Relaxed structures from a DFT study of SiN(CH3)2 adsorbed on Ni/Si-terminated NiSi(111)

They can include metastable forms and reference structures, such as a clean host or a free molecule. Learned potentials proposed many of the starting structures, and made any amorphous part.

A slab (C2H6NNi42Si49), relaxed in rev-vdW-DF2 with the first 51 atoms held:
100
Lattice="12.2077 0 0 -3.6401 9.4845 0 0 0 25" pbc="T T F"
Si 10.925 0.632 6
Si 5.643 3.794 6
Si 0.36 6.955 6
Ni 10.224 2.833 6.214
Ni 4.942 5.995 6.214
Ni -0.341 9.156 6.214
Si 5.426 0.475 6.349
Si 0.144 3.637 6.349
Si 7.069 6.798 6.349
Si 1.746 1.488 6.425
Si 8.671 4.65 6.425
Si 3.389 7.811 6.425
Ni 3.874 2.291 6.56
Ni -1.409 5.453 6.56
Ni 5.516 8.614 6.56
Si 8.455 1.331 6.774
Si 3.172 4.492 6.774
Si -2.11 7.654 6.774
Ni 6.365 2.25 7.511
Ni 1.083 5.412 7.511
Ni 8.008 8.573 7.511
Ni -0.119 1.743 7.78
Ni 6.806 4.905 7.78
Ni 1.523 8.066 7.78
Si 9.998 2.662 8.517
Si 4.716 5.824 8.517
Si -0.567 8.985 8.517
Ni 2.372 1.702 8.731
Ni 9.297 4.863 8.731
Ni 4.015 8.025 8.731
Si 6.102 0.357 8.942
Si 4.499 2.505 8.866
Si 0.82 3.518 8.942
Si -0.783 5.667 8.866
Si 7.745 6.68 8.942
Si 6.142 8.828 8.866
Ni 8.229 1.16 9.077
Ni 2.947 4.321 9.077
Ni -2.336 7.483 9.077
Si 0.603 0.2 9.291
Si 7.528 3.361 9.291
Si 2.246 6.522 9.291
Ni 10.721 1.119 10.028
Ni 5.438 4.28 10.028
Ni 0.156 7.441 10.028
Ni 4.236 0.612 10.296
Ni -1.046 3.773 10.296
Ni 5.879 6.934 10.296
Si 2.147 1.531 11.033
Si 9.072 4.692 11.033
Si 3.789 7.854 11.033
Ni 1.453 3.716 11.195
Ni 8.387 6.884 11.225
Ni 6.707 0.569 11.287
Si 8.855 1.341 11.413
Si 3.57 4.516 11.394
Si -1.687 7.708 11.435
Si 5.16 2.385 11.455
Si -0.11 5.54 11.467
Si 6.827 8.688 11.467
Ni 0.394 0.016 11.624
Ni 7.299 3.175 11.581
Ni 2.012 6.337 11.583
Si -0.312 2.23 11.819
Si 6.615 5.392 11.774
Si 1.315 8.55 11.789
Ni 9.786 3.13 12.509
Ni 4.499 6.298 12.506
Ni 2.831 0.036 12.689
Ni -1.978 5.731 12.821
Ni 4.952 8.905 12.841
Ni 3.293 2.607 12.884
Si 1.257 3.653 13.508
Si 8.171 6.517 13.596
Si 6.596 0.188 13.673
Ni 5.779 2.463 13.667
Ni 7.275 8.774 13.732
Ni 0.434 5.709 13.754
Si 7.916 3.159 13.932
Si 2.613 6.37 13.945
Si 9.538 1.228 14.015
Ni -0.446 1.84 14.04
Si 4.289 4.43 13.955
Ni 6.475 4.962 13.962
Si -1.033 7.472 14.014
Ni 1.145 8.177 13.99
Si -2.814 9.072 14.024
Si 4.331 0.914 14.337
Si -1.148 4.055 14.283
Si 5.785 7.148 14.281
Si 1.883 1.586 14.461
N 3.142 1.352 15.873
H 3.544 3.446 16.032
H -0.92 8.782 16.268
C 3.465 2.559 16.674
C 2.877 0.234 16.815
H 4.424 2.415 17.195
H 1.983 0.463 17.415
H 2.663 2.726 17.411
H 3.747 0.113 17.479

A slab (C2H6NNi42Si49), relaxed in rev-vdW-DF2 with the first 51 atoms held:
100
Lattice="12.2077 0 0 -3.6401 9.4845 0 0 0 25" pbc="T T F"
Si 10.925 0.632 6
Si 5.643 3.794 6
Si 0.36 6.955 6
Ni 10.224 2.833 6.214
Ni 4.942 5.995 6.214
Ni -0.341 9.156 6.214
Si 5.426 0.475 6.349
Si 0.144 3.637 6.349
Si 7.069 6.798 6.349
Si 1.746 1.488 6.425
Si 8.671 4.65 6.425
Si 3.389 7.811 6.425
Ni 3.874 2.291 6.56
Ni -1.409 5.453 6.56
Ni 5.516 8.614 6.56
Si 8.455 1.331 6.774
Si 3.172 4.492 6.774
Si -2.11 7.654 6.774
Ni 6.365 2.25 7.511
Ni 1.083 5.412 7.511
Ni 8.008 8.573 7.511
Ni -0.119 1.743 7.78
Ni 6.806 4.905 7.78
Ni 1.523 8.066 7.78
Si 9.998 2.662 8.517
Si 4.716 5.824 8.517
Si -0.567 8.985 8.517
Ni 2.372 1.702 8.731
Ni 9.297 4.863 8.731
Ni 4.015 8.025 8.731
Si 6.102 0.357 8.942
Si 4.499 2.505 8.866
Si 0.82 3.518 8.942
Si -0.783 5.667 8.866
Si 7.745 6.68 8.942
Si 6.142 8.828 8.866
Ni 8.229 1.16 9.077
Ni 2.947 4.321 9.077
Ni -2.336 7.483 9.077
Si 0.603 0.2 9.291
Si 7.528 3.361 9.291
Si 2.246 6.522 9.291
Ni 10.721 1.119 10.028
Ni 5.438 4.28 10.028
Ni 0.156 7.441 10.028
Ni 4.236 0.612 10.296
Ni -1.046 3.773 10.296
Ni 5.879 6.934 10.296
Si 2.147 1.531 11.033
Si 9.072 4.692 11.033
Si 3.789 7.854 11.033
Ni 6.719 0.564 11.227
Ni 1.44 3.724 11.244
Ni 8.379 6.875 11.207
Si 8.843 1.321 11.394
Si 3.575 4.504 11.417
Si -1.701 7.674 11.422
Si 5.18 2.371 11.484
Si -0.126 5.527 11.495
Si 6.812 8.693 11.473
Ni 0.378 0.006 11.569
Ni 7.317 3.194 11.62
Ni 2.011 6.33 11.58
Si -0.29 2.224 11.784
Si 6.601 5.398 11.808
Si 1.325 8.549 11.789
Ni 9.806 3.085 12.451
Ni 4.481 6.297 12.529
Ni -0.788 9.47 12.53
Ni 4.932 8.925 12.841
Ni 3.304 2.612 12.861
Ni -2.007 5.775 12.888
Si 8.145 6.747 13.521
Si 6.553 0.255 13.622
Si 1.263 3.429 13.649
Ni 5.715 2.501 13.73
Ni 0.427 5.646 13.719
Ni 7.344 8.87 13.73
Si 0.94 0.028 13.934
Si 2.577 6.313 13.934
Si 9.518 1.226 14.009
Ni -0.498 1.86 13.974
Si 7.869 2.996 14.034
Si 4.249 4.401 14.043
Ni 6.468 5.007 14.008
Si -1.024 7.599 14.036
Ni 1.176 8.162 13.98
Si 4.192 0.88 14.239
Si -1.159 4.04 14.275
Si 5.773 7.229 14.268
Si 8.876 4.953 14.96
H 8.063 7.381 16.322
N 8.919 5.469 16.605
C 8.512 6.768 17.115
H 9.777 3.632 17.197
H 9.378 7.32 17.526
C 9.51 4.61 17.622
H 7.765 6.651 17.922
H -1.781 5.063 18.044
H 8.795 4.446 18.449

A slab (C2H6NNi42Si49), relaxed in rev-vdW-DF2 with the first 51 atoms held:
100
Lattice="12.2077 0 0 -3.6401 9.4845 0 0 0 25" pbc="T T F"
Si 10.925 0.632 6
Si 5.643 3.794 6
Si 0.36 6.955 6
Ni 10.224 2.833 6.214
Ni 4.942 5.995 6.214
Ni -0.341 9.156 6.214
Si 5.426 0.475 6.349
Si 0.144 3.637 6.349
Si 7.069 6.798 6.349
Si 1.746 1.488 6.425
Si 8.671 4.65 6.425
Si 3.389 7.811 6.425
Ni 3.874 2.291 6.56
Ni -1.409 5.453 6.56
Ni 5.516 8.614 6.56
Si 8.455 1.331 6.774
Si 3.172 4.492 6.774
Si -2.11 7.654 6.774
Ni 6.365 2.25 7.511
Ni 1.083 5.412 7.511
Ni 8.008 8.573 7.511
Ni -0.119 1.743 7.78
Ni 6.806 4.905 7.78
Ni 1.523 8.066 7.78
Si 9.998 2.662 8.517
Si 4.716 5.824 8.517
Si -0.567 8.985 8.517
Ni 2.372 1.702 8.731
Ni 9.297 4.863 8.731
Ni 4.015 8.025 8.731
Si 6.102 0.357 8.942
Si 4.499 2.505 8.866
Si 0.82 3.518 8.942
Si -0.783 5.667 8.866
Si 7.745 6.68 8.942
Si 6.142 8.828 8.866
Ni 8.229 1.16 9.077
Ni 2.947 4.321 9.077
Ni -2.336 7.483 9.077
Si 0.603 0.2 9.291
Si 7.528 3.361 9.291
Si 2.246 6.522 9.291
Ni 10.721 1.119 10.028
Ni 5.438 4.28 10.028
Ni 0.156 7.441 10.028
Ni 4.236 0.612 10.296
Ni -1.046 3.773 10.296
Ni 5.879 6.934 10.296
Si 2.147 1.531 11.033
Si 9.072 4.692 11.033
Si 3.789 7.854 11.033
Ni 6.733 0.558 11.212
Ni 8.333 6.903 11.231
Ni 1.425 3.719 11.254
Si 8.862 1.308 11.422
Si 3.571 4.475 11.418
Si -1.722 7.65 11.412
Si 6.844 8.715 11.441
Si 5.177 2.359 11.476
Si -0.141 5.531 11.495
Ni 0.403 -0.001 11.558
Ni 7.321 3.152 11.619
Ni 2.014 6.317 11.576
Si 6.66 5.351 11.743
Si -0.316 2.218 11.787
Si 1.357 8.546 11.771
Ni 9.786 3.099 12.509
Ni 4.516 6.254 12.508
Ni -0.767 9.446 12.524
Ni 3.307 2.567 12.856
Ni -2.056 5.764 12.877
Ni 5.016 8.868 12.854
Si 6.585 0.171 13.602
Si 1.279 3.418 13.64
Ni 5.689 2.386 13.724
Ni 0.474 5.612 13.701
Ni 7.51 8.894 13.714
Si 6.283 7.039 13.767
Si 1.065 0.394 13.852
Ni 6.521 4.787 13.914
Si 2.643 6.262 13.919
Si -0.894 7.543 13.925
Si 9.557 1.164 14.03
Ni -0.534 1.944 13.999
Si 7.822 2.814 14.035
Si 4.283 4.329 14.02
Ni 1.259 8.1 13.964
Si 4.192 0.796 14.302
Si -1.153 4.099 14.339
Si 8.969 7.319 14.312
Si 8.83 4.886 14.685
N 8.887 6.342 15.996
H -1.204 6.212 16.241
H 6.781 6.357 16.283
C -2.103 6.41 16.839
C 7.7 6.537 16.856
H 7.687 7.566 17.25
H -2.02 7.413 17.288
H -2.169 5.651 17.634
H 7.736 5.822 17.692

A slab (C2H6NNi42Si49), relaxed in rev-vdW-DF2 with the first 51 atoms held:
100
Lattice="12.2077 0 0 -3.6401 9.4845 0 0 0 25" pbc="T T F"
Si 10.925 0.632 6
Si 5.643 3.794 6
Si 0.36 6.955 6
Ni 10.224 2.833 6.214
Ni 4.942 5.995 6.214
Ni -0.341 9.156 6.214
Si 5.426 0.475 6.349
Si 0.144 3.637 6.349
Si 7.069 6.798 6.349
Si 1.746 1.488 6.425
Si 8.671 4.65 6.425
Si 3.389 7.811 6.425
Ni 3.874 2.291 6.56
Ni -1.409 5.453 6.56
Ni 5.516 8.614 6.56
Si 8.455 1.331 6.774
Si 3.172 4.492 6.774
Si -2.11 7.654 6.774
Ni 6.365 2.25 7.511
Ni 1.083 5.412 7.511
Ni 8.008 8.573 7.511
Ni -0.119 1.743 7.78
Ni 6.806 4.905 7.78
Ni 1.523 8.066 7.78
Si 9.998 2.662 8.517
Si 4.716 5.824 8.517
Si -0.567 8.985 8.517
Ni 2.372 1.702 8.731
Ni 9.297 4.863 8.731
Ni 4.015 8.025 8.731
Si 6.102 0.357 8.942
Si 4.499 2.505 8.866
Si 0.82 3.518 8.942
Si -0.783 5.667 8.866
Si 7.745 6.68 8.942
Si 6.142 8.828 8.866
Ni 8.229 1.16 9.077
Ni 2.947 4.321 9.077
Ni -2.336 7.483 9.077
Si 0.603 0.2 9.291
Si 7.528 3.361 9.291
Si 2.246 6.522 9.291
Ni 10.721 1.119 10.028
Ni 5.438 4.28 10.028
Ni 0.156 7.441 10.028
Ni 4.236 0.612 10.296
Ni -1.046 3.773 10.296
Ni 5.879 6.934 10.296
Si 2.147 1.531 11.033
Si 9.072 4.692 11.033
Si 3.789 7.854 11.033
Ni 6.718 0.564 11.227
Ni 1.44 3.724 11.245
Ni 8.379 6.875 11.207
Si 8.843 1.321 11.395
Si 3.575 4.504 11.417
Si -1.701 7.674 11.422
Si 5.18 2.371 11.484
Si -0.126 5.527 11.494
Si 6.813 8.693 11.473
Ni 0.378 0.006 11.569
Ni 7.317 3.194 11.619
Ni 2.011 6.33 11.58
Si -0.29 2.223 11.784
Si 6.601 5.398 11.809
Si 1.325 8.549 11.789
Ni 9.805 3.085 12.451
Ni 4.481 6.297 12.527
Ni -0.788 9.47 12.531
Ni 4.932 8.924 12.841
Ni 3.305 2.612 12.861
Ni -2.006 5.775 12.886
Si 8.147 6.745 13.523
Si 6.553 0.256 13.622
Si 1.263 3.429 13.65
Ni 5.716 2.501 13.73
Ni 0.428 5.645 13.718
Ni 7.345 8.868 13.73
Si 0.941 0.028 13.934
Si 2.578 6.311 13.933
Si 9.519 1.226 14.009
Ni -0.498 1.86 13.974
Si 7.871 2.997 14.033
Si 4.251 4.401 14.044
Ni 6.47 5.007 14.01
Si -1.023 7.597 14.036
Ni 1.177 8.162 13.98
Si 4.193 0.88 14.238
Si -1.16 4.04 14.274
Si 5.774 7.227 14.266
Si 8.881 4.953 14.965
H 8.021 7.364 16.328
N 8.934 5.478 16.606
C 8.503 6.77 17.115
H 9.855 3.671 17.197
H 9.364 7.348 17.503
C 9.557 4.639 17.623
H 7.778 6.64 17.939
H -1.747 5.124 18.039
H 8.852 4.454 18.453

A slab (C2H6NNi42Si49), relaxed in rev-vdW-DF2 with the first 51 atoms held:
100
Lattice="12.2077 0 0 -3.6401 9.4845 0 0 0 25" pbc="T T F"
Si 10.925 0.632 6
Si 5.643 3.794 6
Si 0.36 6.955 6
Ni 10.224 2.833 6.214
Ni 4.942 5.995 6.214
Ni -0.341 9.156 6.214
Si 5.426 0.475 6.349
Si 0.144 3.637 6.349
Si 7.069 6.798 6.349
Si 1.746 1.488 6.425
Si 8.671 4.65 6.425
Si 3.389 7.811 6.425
Ni 3.874 2.291 6.56
Ni -1.409 5.453 6.56
Ni 5.516 8.614 6.56
Si 8.455 1.331 6.774
Si 3.172 4.492 6.774
Si -2.11 7.654 6.774
Ni 6.365 2.25 7.511
Ni 1.083 5.412 7.511
Ni 8.008 8.573 7.511
Ni -0.119 1.743 7.78
Ni 6.806 4.905 7.78
Ni 1.523 8.066 7.78
Si 9.998 2.662 8.517
Si 4.716 5.824 8.517
Si -0.567 8.985 8.517
Ni 2.372 1.702 8.731
Ni 9.297 4.863 8.731
Ni 4.015 8.025 8.731
Si 6.102 0.357 8.942
Si 4.499 2.505 8.866
Si 0.82 3.518 8.942
Si -0.783 5.667 8.866
Si 7.745 6.68 8.942
Si 6.142 8.828 8.866
Ni 8.229 1.16 9.077
Ni 2.947 4.321 9.077
Ni -2.336 7.483 9.077
Si 0.603 0.2 9.291
Si 7.528 3.361 9.291
Si 2.246 6.522 9.291
Ni 10.721 1.119 10.028
Ni 5.438 4.28 10.028
Ni 0.156 7.441 10.028
Ni 4.236 0.612 10.296
Ni -1.046 3.773 10.296
Ni 5.879 6.934 10.296
Si 2.147 1.531 11.033
Si 9.072 4.692 11.033
Si 3.789 7.854 11.033
Ni 1.454 3.726 11.204
Ni 8.36 6.864 11.232
Ni 6.719 0.564 11.278
Si 8.857 1.348 11.43
Si 3.588 4.497 11.423
Si -1.708 7.651 11.412
Si 6.838 8.694 11.443
Si 5.189 2.365 11.508
Si -0.116 5.52 11.502
Ni 0.398 0.004 11.577
Ni 7.317 3.176 11.589
Ni 2.02 6.325 11.578
Si -0.278 2.235 11.782
Si 6.57 5.384 11.801
Si 1.299 8.531 11.777
Ni 9.808 3.134 12.537
Ni -0.793 9.455 12.522
Ni 4.452 6.301 12.564
Ni 4.963 8.899 12.785
Ni 3.323 2.598 12.88
Ni -2.014 5.762 12.869
Si 6.523 0.105 13.62
Si 1.287 3.479 13.604
Si 8.175 6.632 13.623
Ni 0.398 5.681 13.742
Ni 7.398 8.848 13.681
Ni 5.858 2.499 13.783
Si 8.002 3.758 13.806
Si 0.971 0.038 13.951
Si 9.641 1.192 13.986
Ni -0.42 1.868 13.979
Si 4.178 4.392 14.04
Ni 6.309 5.15 14.013
Si 2.53 6.349 13.96
Si -1.096 7.565 14.033
Ni 1.103 8.167 13.981
Si 4.173 0.9 14.231
Si -1.096 4.04 14.318
Si 5.805 7.329 14.258
Si 7.63 1.704 15.099
N 7.525 1.521 16.798
H 5.447 1.873 16.854
H 9.597 1.188 17.022
C 6.274 1.63 17.535
C 8.684 1.234 17.632
H 6.036 0.681 18.047
H 8.562 0.267 18.152
H 6.343 2.428 18.297
H 8.816 2.022 18.396
